Relaxed surfaces of HgWSe2 (P63/mmc)

Miller indices refer to the conventional cell with roughly a = 3.3 Å, c = 18.9 Å. A slab's termination, or an adsorbate's site, needn't be the most stable one. Unless it was free, the lattice is the bulk crystal's, which may come from another functional.

A (0001) slab (2 Hg, 4 Se and 2 W atoms), relaxed in r2SCAN+rVV10 with the first 3 atoms held:
8
Lattice="3.2968 0 0 -1.6484 2.8551 0 0 0 30.7621" pbc="T T F"
Hg 0 0 13.822
Se 1.648 0.952 16.94
W 0 1.903 18.607
Se 0 1.903 7.362
W 1.648 0.952 9.028
Se 0 1.903 10.695
Se 1.648 0.952 20.274
Hg 0 0 23.336

A (0001) slab (4 Hg, 8 Se and 4 W atoms), relaxed in r2SCAN+rVV10:
16
Lattice="3.2968 0 0 0 5.7102 0 0 0 33.8795" pbc="T T F"
Hg 0 0.046 7.429
Se 1.648 0.991 10.492
Se 0 3.833 10.485
W 1.648 4.792 12.15
W 0 1.935 12.162
Se 1.648 0.981 13.826
Se 0 3.843 13.82
Hg 0 0 16.947
Hg 1.648 2.855 16.932
Se 0 1.874 20.053
Se 1.648 4.723 20.06
W 1.648 0.92 21.718
W 0 3.773 21.73
Se 0 1.864 23.387
Se 1.648 4.732 23.395
Hg 1.648 2.809 26.451
